Relaxed structures: Cs2Cd2SPo2

One point defect at a time was put into Cs2Cd2SPo2: Cd-on-Po antisite; Cd interstitial. The perfect cell has 28 atoms. In each cell the atoms and the lattice relaxed.

Cs2Cd2SPo2 (C2/m), relaxed in r2SCAN:
{"group": "C2/m", "cell": {"a": 14.998, "b": 4.781, "c": 9.175, "beta": 121.8}, "sites": [["Cd", "4i", 0.185, 0, 0.0687], ["Cs", "4i", 0.0537, 0.5, 0.3061], ["Po", "4i", 0.1895, 0, 0.7424], ["S", "2a", 0, 0, 0]]}

Cs2Cd2SPo2 (C2/m), relaxed in r2SCAN+D3(BJ):
{"group": "C2/m", "cell": {"a": 14.827, "b": 4.741, "c": 9.044, "beta": 121.69}, "sites": [["Cd", "4i", 0.1864, 0, 0.07], ["Cs", "4i", 0.0544, 0.5, 0.3086], ["Po", "4i", 0.1874, 0, 0.7369], ["S", "2a", 0, 0, 0]]}

A neutral Cd-on-Po antisite in Cs2Cd2SPo2 (C2/m), 28-atom cell, relaxed in r2SCAN:
28
Lattice="0 -9.9075 0 4.8611 -4.9537 -7.6826 9.9646 -4.9537 7.5585" pbc="T T T"
Cs 4.149 -12.384 -5.376
Cs 4.108 -7.431 -5.38
Cs 8.124 -14.936 -2.42
Cs 8.124 -9.833 -2.42
Po 11.368 -17.338 -2.232
Po 4.093 -9.911 -1.979
Po 4.093 -4.951 -1.979
Cd 11.679 -12.384 -1.69
Cd 12.336 -14.9 -0.951
Cd 12.336 -9.868 -0.951
Cd 5.038 -12.384 -0.581
Cd 4.989 -7.431 -0.578
S 7.545 -12.384 -0.209
S 14.771 -14.865 -0.111
S 14.771 -9.904 -0.111
S 7.424 -7.431 -0.026
Cd 9.894 -7.431 0.389
Cd 2.379 -9.891 0.525
Cd 2.379 -4.97 0.525
Cd 9.714 -12.384 0.978
Po 10.778 -14.908 1.929
Po 10.778 -9.861 1.929
Po 3.362 -2.477 1.899
Po 3.37 -7.431 1.974
Cs 6.696 -9.92 2.215
Cs 6.696 -4.942 2.215
Cs 10.652 -12.384 5.269
Cs 10.734 -7.431 5.286

A neutral Cd-on-Po antisite in Cs2Cd2SPo2 (C2/m), 28-atom cell, relaxed in PBEsol:
28
Lattice="0 -9.7396 0 4.8829 -4.8698 -7.5922 9.7847 -4.8698 7.3274" pbc="T T T"
Cs 4.241 -12.175 -5.325
Cs 4.163 -7.305 -5.323
Cs 7.996 -14.658 -2.412
Cs 7.996 -9.691 -2.412
Po 11.27 -17.044 -2.327
Po 3.989 -9.731 -2.032
Po 3.989 -4.878 -2.032
Cd 11.429 -12.175 -1.743
Cd 12.201 -14.703 -0.927
Cd 12.201 -9.646 -0.927
Cd 4.923 -12.175 -0.627
Cd 4.906 -7.305 -0.638
S 14.624 -14.586 -0.278
S 14.624 -9.763 -0.278
S 7.392 -12.175 -0.227
S 7.334 -7.305 -0.121
Cd 9.781 -7.305 0.311
Cd 2.388 -9.74 0.504
Cd 2.388 -4.87 0.504
Cd 9.705 -12.175 0.665
Po 10.719 -14.695 1.77
Po 10.719 -9.654 1.77
Po 3.353 -7.305 1.931
Po 3.332 -2.435 1.904
Cs 6.661 -9.748 2.081
Cs 6.661 -4.861 2.081
Cs 10.453 -12.175 5.061
Cs 10.572 -7.305 5.076

A neutral Cd-on-Po antisite in Cs2Cd2SPo2 (C2/m), 28-atom cell, relaxed in r2SCAN+D3(BJ):
28
Lattice="0 -9.8536 0 4.7926 -4.9268 -7.5389 9.8616 -4.9268 7.4407" pbc="T T T"
Cs 4.078 -12.317 -5.254
Cs 4.052 -7.39 -5.255
Cs 8.039 -14.852 -2.372
Cs 8.039 -9.782 -2.372
Po 11.245 -17.244 -2.224
Po 4.04 -9.86 -1.98
Po 4.04 -4.921 -1.98
Cd 11.507 -12.317 -1.728
Cd 12.178 -14.806 -0.938
Cd 12.178 -9.828 -0.938
Cd 4.969 -12.317 -0.571
Cd 4.921 -7.39 -0.573
S 7.461 -12.317 -0.184
S 14.593 -14.785 -0.082
S 14.593 -9.849 -0.082
S 7.343 -7.39 -0.005
Cd 9.804 -7.39 0.396
Cd 2.361 -9.838 0.536
Cd 2.361 -4.942 0.536
Cd 9.619 -12.317 0.988
Po 10.671 -14.828 1.943
Po 10.671 -9.806 1.943
Po 3.324 -2.463 1.914
Po 3.335 -7.39 1.994
Cs 6.62 -9.853 2.22
Cs 6.62 -4.927 2.22
Cs 10.552 -12.317 5.181
Cs 10.599 -7.39 5.194

A neutral Cd interstitial in Cs2Cd2SPo2 (C2/m), 28-atom cell, relaxed in r2SCAN:
29
Lattice="0 -9.6171 0 4.8975 -4.8086 -7.9702 10.2428 -4.8086 7.971" pbc="T T T"
Cs 3.881 -12.021 -5.933
Cs 4.274 -7.213 -5.516
Cd 6.188 -12.021 -3.309
Cs 8.458 -14.59 -2.339
Cs 8.458 -9.453 -2.339
Po 11.674 -12.021 -2.069
Po 11.795 -16.83 -1.944
Po 4.117 -9.604 -1.939
Po 4.117 -4.822 -1.939
Cd 12.693 -14.338 -0.554
Cd 12.693 -9.705 -0.554
Cd 5.15 -7.213 -0.46
Cd 5.037 -12.021 -0.419
S 7.553 -12.021 -0.123
S 7.621 -7.213 0.105
Cd 9.981 -12.021 0.483
Cd 2.439 -9.588 0.576
Cd 10.076 -7.213 0.584
Cd 2.439 -4.837 0.576
Po 10.999 -14.367 1.986
Po 10.999 -9.676 1.986
Po 3.499 -7.213 2.014
Po 3.408 -2.404 2.07
Cs 6.895 -9.661 2.393
Cs 6.895 -4.765 2.393
Cs 10.993 -7.213 5.488
Cs 10.969 -12.021 5.565
S 10.252 -9.536 7.904
S 10.252 -4.89 7.904

A neutral Cd interstitial in Cs2Cd2SPo2 (C2/m), 28-atom cell, relaxed in PBEsol:
29
Lattice="0 -9.4841 0 4.829 -4.7421 -7.8065 10.0766 -4.7421 7.7931" pbc="T T T"
Cs 3.841 -11.855 -5.836
Cs 4.226 -7.113 -5.444
Cd 6.101 -11.855 -3.219
Cs 8.329 -14.402 -2.271
Cs 8.329 -9.308 -2.271
Po 11.46 -11.855 -2.088
Po 11.603 -16.597 -1.948
Po 4.059 -9.48 -1.939
Po 4.059 -4.746 -1.939
Cd 12.479 -14.132 -0.565
Cd 12.479 -9.578 -0.565
Cd 4.915 -11.855 -0.384
Cd 5.051 -7.113 -0.444
S 7.425 -11.855 -0.191
S 7.501 -7.113 0.133
Cd 9.826 -11.855 0.459
Cd 2.418 -9.455 0.574
Cd 9.945 -7.113 0.578
Cd 2.418 -4.772 0.574
Po 10.848 -14.158 1.969
Po 10.848 -9.552 1.969
Po 3.43 -7.113 2.04
Po 3.352 -2.371 2.086
Cs 6.791 -9.547 2.315
Cs 6.791 -4.679 2.315
Cs 10.815 -7.113 5.355
Cs 10.797 -11.855 5.451
S 10.093 -9.398 7.7
S 10.093 -4.828 7.7

A neutral Cd interstitial in Cs2Cd2SPo2 (C2/m), 28-atom cell, relaxed in r2SCAN+D3(BJ):
29
Lattice="0 -9.5324 0 4.8582 -4.7662 -7.8226 10.1585 -4.7662 7.822" pbc="T T T"
Cs 3.845 -11.915 -5.787
Cs 4.228 -7.149 -5.377
Cd 6.172 -11.915 -3.244
Cs 8.396 -14.475 -2.321
Cs 8.396 -9.356 -2.321
Po 11.563 -11.915 -2.085
Po 11.703 -16.682 -1.956
Po 4.071 -9.523 -1.958
Po 4.071 -4.775 -1.958
Cd 12.58 -14.207 -0.553
Cd 12.58 -9.624 -0.553
Cd 5.116 -7.149 -0.482
Cd 4.967 -11.915 -0.408
S 7.479 -11.915 -0.135
S 7.567 -7.149 0.12
Cd 9.897 -11.915 0.476
Cd 2.426 -9.499 0.573
Cd 10.013 -7.149 0.585
Cd 2.426 -4.8 0.573
Po 10.914 -14.234 1.995
Po 10.914 -9.597 1.995
Po 3.504 -7.149 2.008
Po 3.373 -2.383 2.082
Cs 6.838 -9.585 2.385
Cs 6.838 -4.713 2.385
Cs 10.893 -7.149 5.344
Cs 10.877 -11.915 5.433
S 10.166 -9.446 7.759
S 10.166 -4.852 7.759
